Relaxed surfaces of Pt7Te13 (P3)

Miller indices refer to the conventional cell with roughly a = 10.6 Å, c = 5.2 Å. A slab's termination, or an adsorbate's site, needn't be the most stable one. Unless it was free, the lattice is the bulk crystal's, which may come from another functional.

A (0001) slab (14 Pt and 26 Te atoms), relaxed in RPBE with the first 13 atoms held:
40
Lattice="10.6289 0 0 -5.3145 9.2049 0 0 0 22.4006" pbc="T T F"
Te 8.42 0.421 9.839
Te 1.469 1.702 9.839
Te 6.054 7.081 9.839
Te 5.314 3.068 9.898
Te -1.55 4.433 9.95
Te 2.251 5.646 9.95
Te -0.7 8.331 9.95
Te 3.78 1.289 12.465
Te 7.623 2.629 12.465
Te 0.749 3.939 12.451
Te 4.541 5.287 12.465
Te -2.278 6.587 12.451
Te 1.529 7.884 12.451
Te 3.775 1.304 7.082
Te 7.612 2.617 7.082
Te 0.74 3.926 7.085
Te 4.556 5.284 7.082
Te -2.284 6.601 7.085
Te 1.544 7.883 7.085
Pt 6.084 0.868 8.51
Pt -0.77 2.224 8.499
Pt 3.024 3.502 8.51
Pt 6.836 4.835 8.51
Pt 0 6.137 8.541
Pt 3.773 7.426 8.499
Pt -3.003 8.759 8.499
Pt 6.078 0.87 13.848
Pt 3.029 3.506 13.848
Pt 6.836 4.829 13.848
Pt -0.788 2.227 13.912
Pt 0 6.137 13.86
Pt 3.78 7.409 13.912
Pt -2.992 8.773 13.912
Te 8.401 0.408 15.247
Te 1.467 1.725 15.247
Te 6.075 7.072 15.247
Te 5.314 3.068 15.264
Te -1.539 4.448 15.298
Te 2.232 5.648 15.298
Te -0.693 8.314 15.298

A (0001) slab (14 Pt and 26 Te atoms), relaxed in RPBE with the first 20 atoms held:
40
Lattice="10.6289 0 0 -5.3145 9.2049 0 0 0 22.4006" pbc="T T F"
Te 3.775 1.304 5.832
Te 7.612 2.617 5.832
Te 0.74 3.926 5.835
Te 4.556 5.284 5.832
Te -2.284 6.601 5.835
Te 1.544 7.883 5.835
Pt -0.77 2.224 7.249
Pt 3.773 7.426 7.249
Pt -3.003 8.759 7.249
Pt 6.084 0.868 7.26
Pt 3.024 3.502 7.26
Pt 6.836 4.835 7.26
Pt 0 6.137 7.291
Te 8.42 0.421 8.589
Te 1.469 1.702 8.589
Te 5.314 3.068 8.648
Te 6.054 7.081 8.589
Te -1.55 4.433 8.7
Te 2.251 5.646 8.7
Te -0.7 8.331 8.7
Te 3.742 1.306 14.33
Te 7.627 2.588 14.33
Te 0.739 3.894 14.313
Te 4.575 5.311 14.33
Te -2.312 6.618 14.313
Te 1.572 7.898 14.313
Pt 6.065 0.86 15.733
Pt 3.027 3.522 15.733
Pt 6.851 4.822 15.733
Pt 0 6.137 15.716
Pt -0.768 2.205 15.783
Pt 3.789 7.437 15.783
Pt -3.021 8.768 15.783
Te 8.382 0.429 17.133
Te 1.495 1.731 17.133
Te 5.314 3.068 17.132
Te -1.524 4.43 17.147
Te 2.24 5.67 17.147
Te 6.066 7.045 17.133
Te -0.715 8.31 17.147

A (0001) slab (14 Pt and 26 Te atoms), relaxed in RPBE with the first 20 atoms held:
40
Lattice="10.6289 0 0 -5.3145 9.2049 0 0 0 22.4006" pbc="T T F"
Te 8.401 0.408 5.904
Te 1.467 1.725 5.904
Te 5.314 3.068 5.886
Te -1.539 4.448 5.852
Te 2.232 5.648 5.852
Te 6.075 7.072 5.904
Te -0.693 8.314 5.852
Pt -0.788 2.227 7.238
Pt 3.78 7.409 7.238
Pt -2.992 8.773 7.238
Pt 6.078 0.87 7.302
Pt 3.029 3.506 7.302
Pt 6.836 4.829 7.302
Pt 0 6.137 7.291
Te 3.78 1.289 8.685
Te 7.623 2.629 8.685
Te 0.749 3.939 8.7
Te 4.541 5.287 8.685
Te -2.278 6.587 8.7
Te 1.529 7.884 8.7
Te -1.524 4.429 14.241
Te 2.241 5.67 14.241
Te -0.716 8.31 14.241
Te 8.382 0.428 14.257
Te 1.494 1.732 14.257
Te 5.314 3.068 14.255
Te 6.067 7.045 14.257
Pt -0.769 2.204 15.606
Pt 3.79 7.437 15.606
Pt -3.021 8.769 15.606
Pt 6.065 0.86 15.654
Pt 3.027 3.522 15.654
Pt 6.851 4.822 15.654
Pt 0 6.137 15.67
Te 3.743 1.307 17.058
Te 7.625 2.588 17.058
Te 0.739 3.894 17.075
Te 4.575 5.309 17.058
Te -2.312 6.618 17.075
Te 1.572 7.898 17.075

A (0001) slab with H added as an adsorbate (1 H, 14 Pt and 26 Te atoms), relaxed in RPBE with the first 20 atoms held:
41
Lattice="10.6289 0 0 -5.3145 9.2049 0 0 0 22.4006" pbc="T T F"
Te 3.775 1.304 5.832
Te 7.612 2.617 5.832
Te 0.74 3.926 5.835
Te 4.556 5.284 5.832
Te -2.284 6.601 5.835
Te 1.544 7.883 5.835
Pt -0.77 2.224 7.249
Pt 3.773 7.426 7.249
Pt -3.003 8.759 7.249
Pt 6.084 0.868 7.26
Pt 3.024 3.502 7.26
Pt 6.836 4.835 7.26
Pt 0 6.137 7.291
Te 8.42 0.421 8.589
Te 1.469 1.702 8.589
Te 5.314 3.068 8.648
Te 6.054 7.081 8.589
Te -1.55 4.433 8.7
Te 2.251 5.646 8.7
Te -0.7 8.331 8.7
Te 3.752 1.269 14.347
Te 7.585 2.617 14.333
Te 0.751 3.928 14.314
Te 1.579 7.877 14.328
Te 4.565 5.286 14.355
Te -2.295 6.581 14.371
H -0.358 0.996 14.73
Pt 6.073 0.847 15.742
Pt -0.764 2.182 15.703
Pt 3.025 3.487 15.74
Pt 0.024 6.118 15.749
Pt 6.835 4.806 15.764
Pt 3.772 7.383 15.82
Pt -2.979 8.724 15.822
Te 8.39 0.41 17.12
Te 1.49 1.703 17.119
Te 5.309 3.044 17.152
Te -1.52 4.402 17.22
Te 2.236 5.615 17.18
Te 6.063 7.025 17.165
Te -0.671 8.292 17.173

A (0001) slab with H added as an adsorbate (1 H, 14 Pt and 26 Te atoms), relaxed in RPBE with the first 20 atoms held:
41
Lattice="10.6289 0 0 -5.3145 9.2049 0 0 0 22.4006" pbc="T T F"
Te 8.401 0.408 5.904
Te 1.467 1.725 5.904
Te 5.314 3.068 5.886
Te -1.539 4.448 5.852
Te 2.232 5.648 5.852
Te 6.075 7.072 5.904
Te -0.693 8.314 5.852
Pt -0.788 2.227 7.238
Pt 3.78 7.409 7.238
Pt -2.992 8.773 7.238
Pt 6.078 0.87 7.302
Pt 3.029 3.506 7.302
Pt 6.836 4.829 7.302
Pt 0 6.137 7.291
Te 3.78 1.289 8.685
Te 7.623 2.629 8.685
Te 0.749 3.939 8.7
Te 4.541 5.287 8.685
Te -2.278 6.587 8.7
Te 1.529 7.884 8.7
Te -0.756 8.308 14.138
Te 8.353 0.429 14.191
Te 1.462 1.717 14.239
Te 5.283 3.07 14.203
Te -1.582 4.444 14.175
Te 2.19 5.625 14.182
Te 6.033 7.051 14.237
Pt -0.819 2.233 15.536
Pt 3.718 7.408 15.532
Pt 6.046 0.868 15.593
Pt 2.999 3.507 15.613
Pt 6.81 4.828 15.614
Pt -0.041 6.11 15.605
Pt -3.055 8.76 15.657
H -4.285 9 16.631
Te 3.776 1.315 17.027
Te 7.597 2.595 17.001
Te 0.705 3.885 17.028
Te 4.525 5.307 17.006
Te -2.3 6.574 17.043
Te 1.52 7.886 16.984

A (0001) slab with H added as an adsorbate (1 H, 14 Pt and 26 Te atoms), relaxed in RPBE with the first 20 atoms held:
41
Lattice="10.6289 0 0 -5.3145 9.2049 0 0 0 22.4006" pbc="T T F"
Te 3.775 1.304 5.832
Te 7.612 2.617 5.832
Te 0.74 3.926 5.835
Te 4.556 5.284 5.832
Te -2.284 6.601 5.835
Te 1.544 7.883 5.835
Pt -0.77 2.224 7.249
Pt 3.773 7.426 7.249
Pt -3.003 8.759 7.249
Pt 6.084 0.868 7.26
Pt 3.024 3.502 7.26
Pt 6.836 4.835 7.26
Pt 0 6.137 7.291
Te 8.42 0.421 8.589
Te 1.469 1.702 8.589
Te 5.314 3.068 8.648
Te 6.054 7.081 8.589
Te -1.55 4.433 8.7
Te 2.251 5.646 8.7
Te -0.7 8.331 8.7
Te 3.79 1.269 14.232
Te 7.622 2.508 14.235
Te -2.242 6.507 14.206
Te 0.753 3.829 14.259
Te 4.507 5.233 14.294
Te 1.577 7.768 14.312
Pt 6.839 4.742 15.617
Pt 3.915 7.502 15.607
Pt -2.94 8.679 15.646
Pt 6.086 0.785 15.662
Pt -0.764 2.156 15.685
Pt 3.009 3.411 15.703
Pt -0.01 6.023 15.717
H 3.082 6.539 16.774
Te 8.414 0.388 17.032
Te 1.499 1.582 17.02
Te 6.131 6.997 16.982
Te 5.322 3.003 17.052
Te -1.591 4.331 17.063
Te -0.687 8.242 17.081
Te 1.934 5.206 17.437

A (0001) slab with O2H added as an adsorbate (1 H, 2 O, 14 Pt and 26 Te atoms), relaxed in RPBE with the first 20 atoms held:
43
Lattice="10.6289 0 0 -5.3145 9.2049 0 0 0 22.4006" pbc="T T F"
Te 8.401 0.408 5.904
Te 1.467 1.725 5.904
Te 5.314 3.068 5.886
Te -1.539 4.448 5.852
Te 2.232 5.648 5.852
Te 6.075 7.072 5.904
Te -0.693 8.314 5.852
Pt -0.788 2.227 7.238
Pt 3.78 7.409 7.238
Pt -2.992 8.773 7.238
Pt 6.078 0.87 7.302
Pt 3.029 3.506 7.302
Pt 6.836 4.829 7.302
Pt 0 6.137 7.291
Te 3.78 1.289 8.685
Te 7.623 2.629 8.685
Te 0.749 3.939 8.7
Te 4.541 5.287 8.685
Te -2.278 6.587 8.7
Te 1.529 7.884 8.7
Te 8.346 0.429 14.334
Te 1.517 1.767 14.325
Te 6.074 6.999 14.335
Te 5.312 3.067 14.365
Te -1.506 4.381 14.386
Te 2.266 5.71 14.38
Te -0.791 8.319 14.391
Pt -0.754 2.176 15.712
Pt 3.805 7.454 15.713
Pt -3.061 8.773 15.711
Pt 6.052 0.861 15.763
Pt 3.03 3.527 15.766
Pt 6.85 4.812 15.771
Pt -0.006 6.136 15.786
O 0.03 0.011 16.725
Te 3.738 1.306 17.159
Te 7.624 2.579 17.162
Te 0.737 3.896 17.173
Te 4.57 5.307 17.164
Te -2.316 6.617 17.176
Te 1.567 7.901 17.174
O -5.12 9.189 18.192
H 9.892 0.071 18.481

A (0001) slab with O2H added as an adsorbate (1 H, 2 O, 14 Pt and 26 Te atoms), relaxed in RPBE with the first 20 atoms held:
43
Lattice="10.6289 0 0 -5.3145 9.2049 0 0 0 22.4006" pbc="T T F"
Te 8.401 0.408 5.904
Te 1.467 1.725 5.904
Te 5.314 3.068 5.886
Te -1.539 4.448 5.852
Te 2.232 5.648 5.852
Te 6.075 7.072 5.904
Te -0.693 8.314 5.852
Pt -0.788 2.227 7.238
Pt 3.78 7.409 7.238
Pt -2.992 8.773 7.238
Pt 6.078 0.87 7.302
Pt 3.029 3.506 7.302
Pt 6.836 4.829 7.302
Pt 0 6.137 7.291
Te 3.78 1.289 8.685
Te 7.623 2.629 8.685
Te 0.749 3.939 8.7
Te 4.541 5.287 8.685
Te -2.278 6.587 8.7
Te 1.529 7.884 8.7
Te 2.153 5.645 14.083
Te 8.393 0.529 14.178
Te 5.328 3.195 14.208
Te -1.511 4.411 14.24
Te -0.822 8.423 14.231
Te 1.536 1.808 14.281
Te 6.119 7.18 14.306
Pt 3.741 7.473 15.465
Pt 6.098 0.976 15.579
Pt -0.747 2.303 15.649
Pt 3.05 3.618 15.627
Pt 6.857 4.93 15.644
Pt -0.01 6.208 15.592
Pt -2.96 8.9 15.769
H 4.608 8.974 16.666
Te 1.558 7.964 16.94
Te 7.603 2.703 17.029
Te 4.549 5.436 16.987
O -0.289 0.585 17.126
Te 3.899 1.477 17.076
Te 0.779 4.046 17.055
Te -2.237 6.66 17.092
O 1.065 0.164 17.406

A (0001) slab with O2H added as an adsorbate (1 H, 2 O, 14 Pt and 26 Te atoms), relaxed in RPBE with the first 20 atoms held:
43
Lattice="10.6289 0 0 -5.3145 9.2049 0 0 0 22.4006" pbc="T T F"
Te 8.401 0.408 5.904
Te 1.467 1.725 5.904
Te 5.314 3.068 5.886
Te -1.539 4.448 5.852
Te 2.232 5.648 5.852
Te 6.075 7.072 5.904
Te -0.693 8.314 5.852
Pt -0.788 2.227 7.238
Pt 3.78 7.409 7.238
Pt -2.992 8.773 7.238
Pt 6.078 0.87 7.302
Pt 3.029 3.506 7.302
Pt 6.836 4.829 7.302
Pt 0 6.137 7.291
Te 3.78 1.289 8.685
Te 7.623 2.629 8.685
Te 0.749 3.939 8.7
Te 4.541 5.287 8.685
Te -2.278 6.587 8.7
Te 1.529 7.884 8.7
Te 8.333 0.447 14.124
Te 1.318 1.784 14.232
Te -1.724 4.479 14.201
Te 2.069 5.711 14.209
Te 5.922 7.08 14.194
Te -0.887 8.417 14.205
Te 5.103 3.087 14.268
Pt 5.977 0.888 15.536
Pt -0.959 2.264 15.547
Pt 3.638 7.471 15.534
Pt 6.666 4.861 15.621
Pt -0.194 6.201 15.601
Pt -3.23 8.81 15.588
Pt 2.817 3.568 15.672
Te 7.442 2.608 16.992
Te 0.506 3.972 17.027
Te 4.397 5.366 17.024
Te -2.49 6.666 17.027
Te 1.418 7.954 16.978
Te 3.38 1.35 17.126
O 1.896 1.416 18.691
H 1.904 2.974 19.791
O 2.403 2.135 19.861
